Relaxed surfaces of KGe3P3 (Pbam)

Miller indices refer to the conventional cell with roughly a = 10.2 Å, b = 18.9 Å, c = 3.7 Å. A slab's termination, or an adsorbate's site, needn't be the most stable one. Unless it was free, the lattice is the bulk crystal's, which may come from another functional.

A (121) slab (48 Ge, 16 K and 48 P atoms), relaxed in r2SCAN+rVV10 with the first 38 atoms held:
112
Lattice="10.8152 0 0 2.4144 19.9239 0 0 0 28.1473" pbc="T T F"
K 10.048 11.691 11.794
Ge 7.303 15.097 11.998
K 10.351 1.546 12.297
P 6.706 11.143 12.374
Ge 2.078 16.061 12.417
Ge 3.908 14.473 12.53
K 4.036 9.063 12.65
P 10.096 19.39 12.573
Ge 9.498 15.436 12.949
K 6.754 18.842 13.153
P 3.897 5.723 13.422
P 11.51 9.11 13.446
Ge 5.675 4.15 13.52
P 8.045 7.275 13.511
P 3.241 12.508 13.603
P 5.686 15.615 13.616
Ge 2.925 2.003 13.742
Ge 10.9 5.158 13.818
Ge 10.144 17.563 13.966
Ge 5.451 11.806 14.181
Ge 2.28 4.287 14.329
Ge 10.255 7.442 14.405
P 9.908 13.754 14.531
P 12.353 16.861 14.544
P 5.135 2.17 14.636
Ge 7.505 5.295 14.627
P 1.67 0.335 14.701
P 9.283 3.722 14.725
K 8.84 10.527 14.994
Ge 6.096 13.932 15.198
K 9.144 0.382 15.497
P 5.499 9.979 15.574
Ge 11.686 14.896 15.618
Ge 2.701 13.308 15.73
P 8.888 18.226 15.773
K 2.829 7.899 15.85
Ge 8.291 14.272 16.15
K 5.547 17.678 16.353
Ge 6.77 14.519 7.357
Ge 4.74 5.558 7.722
P 12.871 18.536 7.76
P 12.238 16.33 8.013
P 6.752 4.173 8.156
Ge 10.754 8.466 8.206
P 1.328 6.381 8.335
P 4.735 3.231 8.35
Ge 3.016 8.088 8.392
K 0.861 2.821 8.788
K 1.6 13.028 8.789
Ge 8.4 15.648 8.926
P 9.305 0.011 8.959
P 8.011 13.246 9.106
Ge 5.257 15.652 9.186
Ge 3.27 17.161 9.244
K 6.464 9.812 9.31
K 6 0.298 9.644
P 1.704 9.704 9.66
Ge 10.645 16.421 9.692
P 4.842 6.785 9.98
Ge 6.756 5.299 10.213
P 9.311 8.422 10.255
P 4.463 13.755 10.377
P 6.965 16.747 10.423
Ge 1.206 6.216 10.629
Ge 4.204 3.197 10.655
Ge 11.325 18.576 10.782
Ge 6.607 13.024 10.992
Ge 3.405 5.427 11.188
Ge 8.643 6.469 11.339
Ge 11.398 8.466 11.277
P 11.152 14.855 11.371
P 2.725 17.983 11.364
P 2.929 1.468 11.46
P 6.38 3.378 11.486
P 10.374 4.823 11.519
P 2.806 4.622 16.628
P 6.8 6.068 16.661
P 10.251 7.977 16.687
Ge 4.537 2.976 16.808
P 2.054 11.386 16.783
P 4.443 14.513 16.776
Ge 1.782 0.98 16.87
Ge 9.775 4.019 16.959
Ge 8.988 16.345 17.155
Ge 4.27 10.793 17.366
Ge 1.159 3.229 17.518
Ge 8.976 6.248 17.493
P 8.63 12.622 17.725
P 11.132 15.614 17.77
P 3.869 1.023 17.892
Ge 6.424 4.146 17.934
P 8.338 2.66 18.167
K 7.18 9.147 18.503
Ge 4.949 12.948 18.455
P 3.075 19.665 18.487
K 9.13 19.557 18.837
Ge 1.509 12.208 18.903
Ge 10.338 13.717 18.961
P 7.584 16.123 19.041
P 3.875 9.434 19.188
Ge 7.194 13.721 19.221
K 1.504 6.624 19.36
K 3.179 16.341 19.358
Ge 10.164 1.357 19.755
P 1.037 3.065 19.813
P 8.445 6.215 19.797
Ge 2.426 0.979 19.941
P 6.428 5.272 19.991
P 3.356 13.039 20.134
Ge 8.44 3.888 20.425
P 2.724 10.833 20.388
Ge 8.825 14.85 20.79

A (010) slab (12 Ge, 4 K and 12 P atoms), relaxed in r2SCAN+rVV10:
28
Lattice="3.6133 0 0 0 10.1937 0 0 0 32.7393" pbc="T T F"
P 1.807 6.197 7.768
K 0 3.494 8.344
Ge 0 6.948 8.943
P 0 9.281 9.471
P 1.807 2.852 11.013
Ge 1.807 9.203 10.954
Ge 0 6.271 11.319
Ge 0 3.955 12.031
Ge 1.807 0.943 12.424
P 1.807 7.322 12.393
P 0 0.886 13.9
Ge 0 3.228 14.367
K 0 6.833 15.258
P 1.807 3.923 15.602
P 1.807 9.02 17.137
K 0 1.736 17.482
Ge 0 8.325 18.373
P 0 5.983 18.839
P 1.807 2.226 20.347
Ge 1.807 6.039 20.316
Ge 0 9.052 20.708
Ge 0 1.175 21.421
P 1.807 7.948 21.726
Ge 1.807 4.106 21.786
P 0 4.185 23.268
Ge 0 1.851 23.796
K 0 8.591 24.395
P 1.807 1.101 24.971

A (120) slab (48 Ge, 16 K and 48 P atoms), relaxed in r2SCAN+rVV10 with the first 38 atoms held:
112
Lattice="7.2266 0 0 0 27.6806 0 0 0 29.3503" pbc="T T F"
P 0 9.51 12.059
P 3.613 9.51 12.059
K 0 26.241 12.831
K 3.613 26.241 12.831
P 1.807 1.433 12.943
P 5.42 1.433 12.943
P 1.807 6.094 12.891
P 5.42 6.094 12.891
Ge 1.807 8.46 13.103
Ge 5.42 8.46 13.103
P 1.807 20.389 13.309
P 5.42 20.389 13.309
Ge 0 21.884 13.27
Ge 3.613 21.884 13.27
K 0 13.581 13.915
K 3.613 13.581 13.915
K 0 3.787 14.675
K 3.613 3.787 14.675
Ge 0 23.163 15.32
Ge 3.613 23.163 15.32
P 1.807 24.659 15.281
P 5.42 24.659 15.281
Ge 1.807 8.907 15.487
Ge 5.42 8.907 15.487
P 1.807 15.934 15.647
P 5.42 15.934 15.647
P 1.807 11.274 15.699
P 5.42 11.274 15.699
K 0 18.807 15.759
K 3.613 18.807 15.759
P 0 7.857 16.531
P 3.613 7.857 16.531
P 0 0.755 16.729
P 3.613 0.755 16.729
Ge 0 15.605 17.028
Ge 3.613 15.605 17.028
Ge 0 11.362 17.192
Ge 3.613 11.362 17.192
Ge 0 15.228 8.136
Ge 3.613 15.228 8.136
K 0 25.127 8.205
P 1.807 16.662 8.555
P 5.42 16.662 8.555
Ge 1.819 1.363 8.657
Ge 5.408 1.363 8.657
P 1.809 3.734 8.755
P 5.418 3.734 8.755
P 1.807 8.575 8.769
P 5.42 8.575 8.769
K 0 11.426 9.09
K 3.613 11.426 9.092
P 3.613 0.321 9.687
P 0 0.368 9.686
P 0 20.941 9.848
P 3.613 20.927 9.833
Ge 0 8.146 10.096
Ge 3.613 8.146 10.097
Ge 0 3.882 10.22
Ge 3.613 3.883 10.225
Ge 0 14.688 10.675
Ge 3.613 14.688 10.675
Ge 1.806 17.521 10.748
Ge 5.421 17.521 10.748
P 1.805 24.325 10.73
P 5.422 24.325 10.73
Ge 1.808 19.958 10.956
Ge 5.419 19.958 10.956
Ge 3.613 22.963 11.043
P 1.807 13.331 11.101
P 5.42 13.331 11.101
Ge 0 22.965 11.088
Ge 0 6.03 11.365
Ge 3.613 6.031 11.365
Ge 0 1.876 11.606
Ge 3.613 1.86 11.585
P 0 16.676 11.968
P 3.613 16.677 11.968
P 1.807 4.087 17.529
P 5.42 4.087 17.529
Ge 0 22.161 17.547
Ge 3.613 22.161 17.547
Ge 1.807 25.14 17.638
Ge 5.42 25.14 17.638
P 1.807 20.787 17.914
P 5.42 20.787 17.914
Ge 1.807 27.574 17.926
Ge 5.42 27.574 17.926
Ge 0 2.746 17.991
Ge 3.613 2.746 17.991
Ge 0 13.529 18.347
Ge 3.613 13.544 18.328
Ge 3.613 9.228 18.446
Ge 0 9.269 18.481
P 0 24.175 18.775
P 3.613 24.176 18.775
P 0 16.969 18.935
P 3.613 16.974 18.928
K 0 6.007 19.474
K 3.613 5.983 19.504
P 1.818 8.84 19.821
P 5.409 8.84 19.821
P 1.811 13.712 19.802
P 5.416 13.712 19.802
P 1.806 0.755 20.124
P 5.42 0.755 20.124
Ge 1.811 16.118 20.18
Ge 5.416 16.118 20.18
K 0 19.748 20.28
K 3.613 19.748 20.28
Ge 0 2.194 20.53
Ge 3.613 2.193 20.529
K 3.613 11.283 21.217

A (100) slab (24 Ge, 8 K and 24 P atoms), relaxed in r2SCAN+rVV10:
56
Lattice="3.6133 0 0 0 18.7234 0 0 0 34.14" pbc="T T F"
Ge 0 9.916 7.639
Ge 1.807 1.4 7.818
P 0 2.861 8.128
P 1.807 13.223 8.388
P 1.807 9.108 8.957
Ge 0 12.113 9.188
K 0 6.291 9.566
P 1.807 18.42 9.594
K 0 15.512 10.203
Ge 0 2.928 10.501
Ge 0 0.52 10.813
Ge 1.807 10.012 11.112
P 1.807 4.105 11.3
P 0 11.458 11.448
P 0 7.005 13.009
Ge 1.807 8.48 12.994
P 1.807 14.879 13.051
Ge 0 18.433 13.105
Ge 0 16.09 13.795
K 0 3.51 14.138
P 1.807 0.711 14.218
P 1.807 10.011 14.812
K 0 12.871 15.049
Ge 0 6.658 15.384
Ge 0 9.027 15.919
P 0 16.51 16.15
Ge 1.807 17.992 16.096
P 1.807 5.477 16.162
Ge 1.807 0.731 18.045
P 0 2.213 17.99
P 1.807 13.246 17.978
Ge 0 9.696 18.221
Ge 0 12.066 18.756
K 0 5.852 19.091
P 1.807 8.713 19.328
P 1.807 18.013 19.922
K 0 15.214 20.002
Ge 0 2.634 20.345
Ge 0 0.291 21.035
P 1.807 3.844 21.089
Ge 1.807 10.243 21.146
P 0 11.719 21.131
P 0 7.265 22.692
P 1.807 14.618 22.84
Ge 1.807 8.711 23.028
Ge 0 18.203 23.327
Ge 0 15.796 23.639
K 0 3.211 23.937
P 1.807 0.303 24.547
K 0 12.432 24.574
Ge 0 6.611 24.952
P 1.807 9.615 25.183
P 1.807 5.501 25.753
P 0 15.863 26.012
Ge 1.807 17.323 26.322
Ge 0 8.808 26.501

A (100) slab (24 Ge, 8 K and 24 P atoms), relaxed in r2SCAN+rVV10:
56
Lattice="3.6133 0 0 0 18.7234 0 0 0 34.14" pbc="T T F"
Ge 0 9.859 7.635
Ge 1.807 1.303 7.848
P 0 2.759 8.084
P 1.807 13.215 8.378
P 1.807 9.037 8.951
Ge 0 12.054 9.117
K 0 6.295 9.589
P 1.807 18.335 9.609
K 0 15.391 10.229
Ge 0 2.857 10.474
Ge 0 0.454 10.82
Ge 1.807 9.988 11.086
P 1.807 4.05 11.241
P 0 11.435 11.401
P 0 6.991 13.021
Ge 1.807 8.47 12.984
P 1.807 14.851 13.079
Ge 0 18.398 13.12
Ge 0 16.06 13.821
K 0 3.514 14.119
P 1.807 0.7 14.214
P 1.807 9.996 14.808
K 0 12.832 15.052
Ge 0 6.644 15.394
Ge 0 9.016 15.921
Ge 1.807 17.987 16.102
P 1.807 5.456 16.166
P 0 16.504 16.17
Ge 1.807 0.737 18.039
P 0 2.219 17.97
P 1.807 13.267 17.974
Ge 0 9.708 18.219
Ge 0 12.079 18.746
K 0 5.892 19.088
P 1.807 8.727 19.332
P 1.807 18.024 19.926
K 0 15.21 20.021
Ge 0 2.663 20.319
Ge 0 0.326 21.02
P 1.807 3.872 21.061
P 0 11.732 21.119
Ge 1.807 10.253 21.156
P 0 7.288 22.739
P 1.807 14.674 22.899
Ge 1.807 8.735 23.054
Ge 0 18.269 23.32
Ge 0 15.867 23.666
K 0 3.332 23.911
P 1.807 0.388 24.531
K 0 12.428 24.551
Ge 0 6.67 25.024
P 1.807 9.686 25.189
P 1.807 5.508 25.763
P 0 15.964 26.056
Ge 1.807 17.42 26.292
Ge 0 8.864 26.505

A (201) slab (48 Ge, 16 K and 48 P atoms), relaxed in r2SCAN+rVV10 with the first 44 atoms held:
112
Lattice="12.4955 0 0 0 18.7234 0 0 0 26.5419" pbc="T T F"
P 8.216 3.909 10.993
P 1.968 5.453 10.993
Ge 11.524 9.684 11.124
Ge 5.276 18.401 11.124
P 11.737 2.206 11.274
P 5.489 7.155 11.274
P 2.85 10.079 11.618
P 9.098 18.006 11.618
P 3.355 0.718 11.976
P 9.602 8.644 11.976
P 6.964 11.568 12.32
P 0.716 16.517 12.32
Ge 7.176 0.322 12.47
Ge 0.928 9.039 12.47
P 10.485 13.271 12.601
P 4.237 14.815 12.601
Ge 10.637 0.727 12.71
Ge 4.39 8.635 12.71
K 1.404 12.954 12.808
K 7.652 15.131 12.808
Ge 7.735 2.669 12.866
Ge 1.487 6.693 12.866
K 2.711 3.592 13.734
K 8.959 5.769 13.734
Ge 8.876 12.03 13.675
Ge 2.628 16.055 13.675
Ge 5.973 10.089 13.832
Ge 12.221 17.996 13.832
P 6.126 3.909 13.94
P 12.374 5.453 13.94
Ge 9.434 9.684 14.071
Ge 3.187 18.401 14.071
P 9.647 2.206 14.222
P 3.399 7.155 14.222
P 0.761 10.079 14.566
P 7.008 18.006 14.566
P 1.265 0.718 14.924
P 7.513 8.644 14.924
P 4.874 11.568 15.267
P 11.122 16.517 15.267
Ge 5.086 0.322 15.418
Ge 11.334 9.039 15.418
P 8.395 13.271 15.549
P 2.147 14.815 15.549
Ge 12.065 11.932 7.272
Ge 5.817 16.153 7.272
P 11.993 1.553 7.613
P 5.746 7.809 7.613
Ge 10.149 10.074 7.707
Ge 3.901 18.011 7.707
K 7.252 3.776 7.774
K 1.004 5.586 7.774
P 10.724 3.276 7.985
P 4.476 6.085 7.985
P 4.864 9.793 8.375
Ge 0.869 10.182 8.442
Ge 7.117 17.903 8.442
P 11.112 18.292 8.375
P 5.411 0.672 9.05
P 11.659 8.69 9.05
P 9.107 11.524 9.285
P 2.86 16.561 9.285
Ge 9.166 0.205 9.474
Ge 2.918 9.157 9.474
P 0.375 12.38 9.504
P 6.623 15.705 9.504
Ge 0.161 0.728 9.738
Ge 6.409 8.634 9.738
Ge 9.788 2.567 9.972
Ge 3.54 6.795 9.972
K 4.766 12.679 9.977
K 11.013 15.406 9.977
Ge 10.908 11.976 10.733
Ge 4.66 16.109 10.733
K 4.868 3.647 10.768
K 11.116 5.714 10.768
Ge 8.091 10.085 10.82
Ge 1.843 18 10.82
Ge 8.52 0.724 15.722
Ge 2.272 8.638 15.722
Ge 5.703 2.615 15.809
Ge 11.95 6.747 15.809
K 11.742 13.009 15.774
K 5.495 15.076 15.774
K 11.845 3.317 16.565
K 5.597 6.045 16.565
Ge 6.823 11.928 16.57
Ge 0.575 16.157 16.57
Ge 3.954 10.09 16.804
Ge 10.202 17.995 16.804
P 3.74 3.018 17.038
P 9.988 6.343 17.038
Ge 7.445 9.566 17.068
Ge 1.197 18.519 17.068
P 7.503 2.162 17.257
P 1.255 7.199 17.257
P 11.199 10.034 17.492
P 4.952 18.052 17.492
Ge 3.246 0.821 18.1
Ge 9.493 8.541 18.1
P 11.747 0.431 18.167
P 5.499 8.931 18.167
P 5.887 12.638 18.557
P 12.135 15.447 18.557
Ge 6.462 0.712 18.835
Ge 0.214 8.65 18.835
K 9.359 13.137 18.768
K 3.111 14.948 18.768
P 4.617 10.914 18.929
P 10.865 17.171 18.929
Ge 4.546 2.571 19.27
Ge 10.793 6.791 19.27

A (120) slab (24 Ge, 8 K and 24 P atoms), relaxed in r2SCAN+rVV10 with the first 20 atoms held:
56
Lattice="3.6133 0 0 0 27.6806 0 0 0 28.744" pbc="T T F"
K 0 26.241 12.225
P 1.807 1.433 12.337
P 1.807 6.094 12.285
Ge 1.807 8.46 12.497
P 1.807 20.389 12.703
Ge 0 21.884 12.664
K 0 13.581 13.309
K 0 3.787 14.069
Ge 0 23.163 14.714
P 1.807 24.659 14.675
Ge 1.807 8.907 14.881
P 1.807 15.934 15.041
P 1.807 11.274 15.093
K 0 18.807 15.153
P 0 7.857 15.925
P 0 0.755 16.123
Ge 0 15.605 16.421
Ge 0 11.362 16.586
P 1.807 4.143 16.922
Ge 0 22.081 16.905
Ge 0 15.212 7.533
P 1.807 16.643 7.958
Ge 1.807 1.382 8.149
P 1.807 3.741 8.149
P 1.807 8.616 8.19
K 0 11.459 8.429
P 0 0.304 9.091
P 0 20.891 9.228
Ge 0 8.208 9.519
Ge 0 3.899 9.627
Ge 0 14.664 10.071
Ge 1.807 17.493 10.153
P 1.807 24.293 10.199
Ge 1.807 19.932 10.36
Ge 0 22.931 10.414
P 1.807 13.306 10.498
Ge 0 6.063 10.753
Ge 0 1.867 10.986
P 0 16.65 11.372
P 0 9.549 11.521
Ge 1.807 25.118 17.043
P 1.807 20.721 17.292
Ge 1.807 27.573 17.33
Ge 0 2.776 17.372
Ge 0 13.54 17.735
Ge 0 9.233 17.828
P 0 24.113 18.151
P 0 16.92 18.334
K 0 5.955 18.912
P 1.807 8.84 19.224
P 1.807 13.7 19.22
P 1.807 0.774 19.524
Ge 1.807 16.157 19.677
K 0 19.677 19.675
Ge 0 2.222 19.899
K 0 11.327 20.447

A (120) slab (24 Ge, 8 K and 24 P atoms), relaxed in r2SCAN+rVV10 with the first 18 atoms held:
56
Lattice="3.6133 0 0 0 27.6806 0 0 0 28.5901" pbc="T T F"
P 0 16.612 11.861
P 0 9.51 12.059
K 0 26.241 12.831
P 1.807 1.433 12.943
P 1.807 6.094 12.891
Ge 1.807 8.46 13.103
P 1.807 20.389 13.309
Ge 0 21.884 13.27
K 0 13.581 13.915
K 0 3.787 14.675
Ge 0 23.163 15.32
P 1.807 24.659 15.281
Ge 1.807 8.907 15.487
P 1.807 15.934 15.647
P 1.807 11.274 15.699
K 0 18.807 15.759
P 0 7.857 16.531
P 0 0.755 16.729
Ge 0 15.196 8.054
K 0 25.356 8.32
P 1.807 16.637 8.459
Ge 1.807 1.268 8.556
P 1.807 3.663 8.741
P 1.807 8.559 8.776
K 0 11.371 9.038
P 0 0.401 9.759
P 0 20.884 9.827
Ge 0 8.13 10.103
Ge 0 3.876 10.191
Ge 0 14.622 10.589
Ge 1.807 17.468 10.662
P 1.807 24.274 10.687
P 1.807 13.281 11.043
Ge 1.807 19.903 10.951
Ge 0 22.9 11.045
Ge 0 6.015 11.363
Ge 0 1.898 11.613
Ge 0 15.469 16.977
Ge 0 11.353 17.227
P 1.807 4.086 17.547
Ge 0 22.148 17.545
Ge 1.807 25.145 17.639
P 1.807 20.774 17.903
Ge 1.807 27.58 17.928
Ge 0 2.745 18.001
Ge 0 13.491 18.399
Ge 0 9.238 18.487
P 0 16.966 18.831
P 0 24.164 18.763
K 0 5.996 19.552
P 1.807 8.808 19.815
P 1.807 13.704 19.849
Ge 1.807 16.099 20.034
P 1.807 0.73 20.132
K 0 19.692 20.27
Ge 0 2.171 20.536

A (110) slab (24 Ge, 8 K and 24 P atoms), relaxed in r2SCAN+rVV10:
56
Lattice="3.6133 0 0 0 21.3185 0 0 0 33.9882" pbc="T T F"
P 0 9.924 7.765
Ge 1.807 8.638 8.421
Ge 1.807 17.649 9.14
Ge 0 11.393 9.718
K 0 1.338 9.758
P 1.807 12.776 9.763
P 0 16.453 10.022
P 1.807 19.925 10.12
P 1.807 8.14 10.758
Ge 0 9.526 11.296
Ge 0 19.644 11.576
P 1.807 3.281 11.748
Ge 0 17.302 12.235
K 0 13.828 12.486
K 0 6.001 12.732
Ge 0 2.484 12.943
Ge 0 0.048 13.301
P 1.807 16.562 13.445
Ge 0 9.975 13.688
P 1.807 11.407 14.146
P 1.807 20.943 14.741
P 0 3.119 15.229
P 1.807 6.864 15.457
Ge 0 8.291 15.467
Ge 1.807 1.744 15.8
K 0 18.202 15.804
Ge 1.807 11.078 16.497
P 0 14.547 16.698
P 0 9.824 17.291
Ge 1.807 13.293 17.491
Ge 1.807 1.309 18.188
K 0 6.169 18.184
Ge 0 16.081 18.521
P 1.807 17.507 18.531
P 0 21.253 18.76
P 1.807 3.429 19.247
P 1.807 12.964 19.842
Ge 0 14.396 20.3
P 1.807 7.809 20.543
Ge 0 3.005 20.687
Ge 0 0.569 21.045
K 0 18.371 21.257
K 0 10.544 21.502
Ge 0 7.069 21.753
P 1.807 21.09 22.24
Ge 0 4.727 22.413
Ge 0 14.846 22.693
P 1.807 16.232 23.231
P 1.807 4.447 23.869
P 0 7.918 23.966
K 0 1.715 24.23
P 1.807 11.595 24.225
Ge 0 12.979 24.27
Ge 1.807 6.722 24.848
Ge 1.807 15.733 25.567
P 0 14.447 26.223
